Relaxed structures from a DFT study of the aqueous equilibrium [In(H2O)6]³⁺ + C2H3O3⁻ ⇌ [In(C2H3O3)(H2O)4]²⁺ + 2 H2O; ligand, in any protonation state: glycolate

They can include metastable forms and fragments. Learned potentials proposed many of the starting structures.

A dissolved species (2 C, 13 H, 1 In and 8 O atoms, charge +2, singlet), relaxed in B3LYP-D4 in a continuum of water:
24
pbc="F F F"
In -0.411 -0.604 0.072
O 1.705 3.755 -0.948
C 2.281 2.51 -0.637
C 1.278 1.401 -0.397
O 0.035 1.621 -0.374
O 1.702 0.219 -0.2
H 2.914 2.205 -1.484
H 2.931 2.557 0.256
O -2.459 0.321 -0.207
O -0.411 -1.091 -2.085
O -1.806 -2.363 0.354
O 0.932 -2.335 0.653
O -0.494 -0.119 2.231
H 1.243 4.102 -0.17
H -3.124 0.111 0.472
H -2.414 1.292 -0.246
H 0.47 -1.046 -2.499
H -0.765 -1.972 -2.299
H -1.484 -3.203 -0.017
H -2.713 -2.259 0.018
H 0.629 -2.907 1.38
H 1.827 -2.044 0.897
H -0.852 -0.827 2.794
H -1.016 0.677 2.437

A dissolved species (2 C, 11 H, 1 In and 7 O atoms, charge +2, singlet), relaxed in B3LYP-D4 in a continuum of water:
21
pbc="F F F"
In 0.094 0.34 -0.411
O 0.264 -1.358 1.031
C -0.78 -1.403 2.017
C -1.871 -0.378 1.715
O -1.683 0.447 0.735
O -2.88 -0.377 2.421
H -1.232 -2.406 2.028
H -0.367 -1.179 3.011
O 2.058 -0.232 -1.203
O -0.918 -0.879 -1.959
O -0.253 2.042 -1.746
O 1.203 1.701 0.939
H 0.64 2.335 1.418
H -1.52 -1.556 -1.601
H 2.187 -1.191 -1.315
H 0.42 2.746 -1.709
H 1.912 2.226 0.527
H -0.368 1.82 -2.688
H 1.134 -1.528 1.429
H -0.328 -1.343 -2.58
H 2.286 0.173 -2.059

A dissolved species (2 C, 15 H, 1 In and 9 O atoms, charge +2, singlet), relaxed in B3LYP-D4 in a continuum of water:
27
pbc="F F F"
In 0.286 -0.256 -0.073
O -1.953 0.49 0.501
C -2.032 1.907 0.653
C -0.653 2.55 0.771
O -0.582 3.756 1.034
O 0.375 1.802 0.572
H -2.628 2.169 1.537
H -2.523 2.326 -0.239
O -1.238 -1.964 -0.592
O 1.977 0.443 -1.519
O 1.548 -2.091 -0.526
O 2.197 -0.09 1.387
O -0.655 0.49 -2.038
O -0.186 -1.251 1.916
H -1.585 0.232 -2.152
H 1.943 1.402 -1.674
H -1.024 -2.431 -1.416
H 1.663 -2.27 -1.475
H -0.568 -2.142 1.836
H 0.62 -1.34 2.453
H 2.869 0.272 -1.172
H 1.193 -2.913 -0.146
H -0.199 0.199 -2.845
H 2.985 -0.564 1.075
H 2.474 0.834 1.501
H -2.167 0.062 1.346
H -2.139 -1.619 -0.716

A dissolved species (2 C, 13 H, 1 In and 8 O atoms, charge +2, singlet), relaxed in B3LYP-D4 in a continuum of water:
24
pbc="F F F"
In 0.095 -0.6 0.303
O 0.586 3.849 -1.822
C -0.45 3.319 -1.032
C -0.217 1.896 -0.568
O -1.054 1.364 0.226
O 0.779 1.222 -0.954
H -1.426 3.335 -1.549
H -0.548 3.946 -0.133
O 2.041 -1.245 -0.626
O -1.728 -0.963 1.606
O 0.488 -2.679 1.136
O -1.013 -1.441 -1.42
O 1.205 0.161 2.06
H 0.611 3.389 -2.675
H 2.168 -2.201 -0.75
H 2.238 -0.827 -1.481
H -2.083 -1.869 1.601
H -2.475 -0.378 1.396
H -0.004 -3.386 0.683
H 0.274 -2.775 2.08
H -0.47 -1.964 -2.036
H -1.77 -2.003 -1.179
H 0.703 0.137 2.894
H 2.05 -0.288 2.241

A dissolved species with 12 outer waters (2 C, 37 H, 1 In and 20 O atoms, charge +2, singlet), relaxed in B3LYP-D4 in a continuum of water:
60
pbc="F F F"
In 0.376 -0.477 -0.384
O 2.19 4.028 -0.452
C 3.001 3.082 -1.105
C 2.494 1.64 -1.079
O 1.345 1.433 -0.55
O 3.226 0.759 -1.566
H 3.088 3.372 -2.165
H 4.023 3.069 -0.687
O -1.563 0.568 -0.622
O 0.476 -0.767 -2.562
O -0.933 -2.235 -0.091
O 1.993 -1.991 -0.146
O 0.495 -0.182 1.778
H 2.183 3.843 0.525
H -2.34 0.088 -0.223
H -1.609 1.512 -0.29
H 0.882 -1.649 -2.789
H -0.419 -0.707 -2.983
H -0.494 -3.038 0.265
H -1.609 -2.477 -0.775
H 1.717 -2.687 0.506
H 2.892 -1.637 0.126
H 0.081 -0.894 2.341
H 0.157 0.702 2.092
O -0.276 2.275 2.47
H -0.78 2.408 3.287
H -0.842 2.622 1.733
O 1.855 -3.039 -2.752
H 2.043 -2.882 -1.802
H 1.352 -3.868 -2.778
O -3.678 -0.85 0.279
H -4.535 -0.403 0.211
H -3.657 -1.509 -0.453
O -3.198 -2.083 2.713
H -3.39 -1.666 1.839
H -3.614 -2.957 2.673
O -2.966 -2.496 -1.809
H -3.308 -3.288 -2.249
H -2.768 -1.834 -2.512
O -1.681 3.046 0.289
H -1.202 3.658 -0.342
H -2.578 3.4 0.387
O -2.093 -0.333 -3.226
H -2.421 0.188 -3.975
H -2.1 0.259 -2.444
O 2.195 3.432 2.176
H 1.301 3.057 2.367
H 2.28 4.203 2.757
O -0.553 -2.18 3.207
H -0.424 -2.143 4.167
H -1.539 -2.178 3.057
O 0.719 -3.772 1.41
H 0.91 -4.694 1.637
H 0.318 -3.349 2.208
O -0.28 4.59 -1.368
H 0.648 4.375 -1.082
H -0.346 4.27 -2.281
O 4.364 -0.926 0.283
H 4.464 -0.46 1.128
H 4.129 -0.228 -0.37

A dissolved species with 12 outer waters (2 C, 35 H, 1 In and 19 O atoms, charge +2, singlet), relaxed in B3LYP-D4 in a continuum of water:
57
pbc="F F F"
In -0.638 0.539 0.827
O 0.353 -0.337 2.58
C -0.522 -0.948 3.522
C -1.987 -0.622 3.226
O -2.257 0.041 2.154
O -2.844 -1.015 4.026
H -0.41 -2.043 3.496
H -0.292 -0.593 4.539
O 1.265 0.793 -0.278
O -0.864 -1.439 -0.112
O -1.869 1.429 -0.777
O -0.398 2.549 1.66
H -0.483 3.235 0.952
H -1.741 -1.61 -0.581
H 1.45 -0.041 -0.801
H -1.735 2.414 -0.779
H 0.479 2.69 2.133
H -1.557 1.123 -1.676
H 1.237 -0.841 2.472
H -0.12 -1.576 -0.762
H 1.205 1.529 -0.955
O 0.521 -1.359 -4.101
H 1.124 -1.118 -4.823
H -0.002 -2.1 -4.448
O -0.108 -3.769 1.282
H -0.5 -2.968 0.87
H -0.638 -4.508 0.949
O 3.403 1.075 1.439
H 4.232 1.354 1.02
H 2.732 1.037 0.719
O 2.38 -3.328 0.265
H 1.511 -3.655 0.614
H 2.963 -4.101 0.22
O -3.194 -1.93 -1.207
H -3.159 -2.034 -2.171
H -3.746 -1.121 -1.051
O 1.883 2.793 2.958
H 2.254 3.688 2.975
H 2.539 2.245 2.462
O 0.908 2.628 -2.175
H 1.643 2.899 -2.746
H 0.312 2.064 -2.727
O 1.386 -1.529 -1.513
H 1.267 -1.645 -2.48
H 1.881 -2.283 -1.12
O -4.468 0.403 -0.597
H -3.631 0.913 -0.647
H -5.037 0.779 -1.285
O 2.643 -1.445 2.293
H 3.118 -0.647 1.969
H 2.654 -2.094 1.551
O -0.903 0.85 -3.208
H -1.491 1.113 -3.933
H -0.445 0.031 -3.518
O -0.895 3.937 -0.613
H -1.228 4.82 -0.832
H -0.18 3.724 -1.258

A dissolved species with 12 outer waters (2 C, 39 H, 1 In and 21 O atoms, charge +2, singlet), relaxed in B3LYP-D4 in a continuum of water:
63
pbc="F F F"
In -0.195 -0.067 0.237
O -3.659 0.471 0.927
C -3.426 1.852 1.096
C -1.989 2.272 1.411
O -1.788 3.493 1.563
O -1.064 1.395 1.55
H -4.059 2.261 1.903
H -3.714 2.365 0.167
O -2.084 -1.1 -0.463
O 1.363 0.762 -1.225
O 0.807 -1.899 -0.569
O 1.537 0.225 1.649
O -1.308 1.4 -1.27
O -0.733 -1.532 1.97
H -1.519 0.923 -2.101
H 1.194 1.713 -1.449
H -2.151 -1.017 -1.45
H 0.794 -1.89 -1.564
H -0.59 -2.47 1.694
H -0.19 -1.387 2.788
H 2.312 0.738 -0.938
H 0.405 -2.745 -0.241
H -0.77 2.187 -1.519
H 2.263 -0.409 1.394
H 1.947 1.135 1.609
H -3.572 -0.006 1.794
H -2.787 -0.504 -0.064
O 0.691 4.302 0.872
H 0.779 5.247 1.07
H -0.201 4.026 1.219
O 3.949 1.025 -0.418
H 4.53 1.459 -1.061
H 3.698 1.714 0.239
O 3.351 -1.491 0.643
H 2.618 -1.796 0.069
H 3.766 -0.754 0.148
O -1.831 -0.586 -3.095
H -2.388 -0.761 -3.867
H -0.918 -0.901 -3.31
O -0.379 -3.926 0.721
H -0.013 -4.777 1.006
H -1.316 -4.083 0.435
O 0.792 -1.245 -3.145
H 1.417 -1.583 -3.833
H 1.166 -0.413 -2.792
O 2.721 2.615 1.49
H 3.148 2.901 2.311
H 2.015 3.286 1.299
O 0.753 -0.765 4.098
H 1.228 -0.277 3.389
H 1.402 -1.391 4.454
O -3.187 -0.971 3.137
H -2.339 -1.299 2.757
H -3.753 -1.754 3.222
O 0.593 3.309 -1.637
H 0.794 3.92 -2.361
H 0.669 3.815 -0.788
O 2.441 -2.294 -5.057
H 3.215 -2.739 -4.678
H 2.813 -1.642 -5.672
O -2.928 -3.748 -0.127
H -2.731 -2.788 -0.22
H -3.587 -3.804 0.582
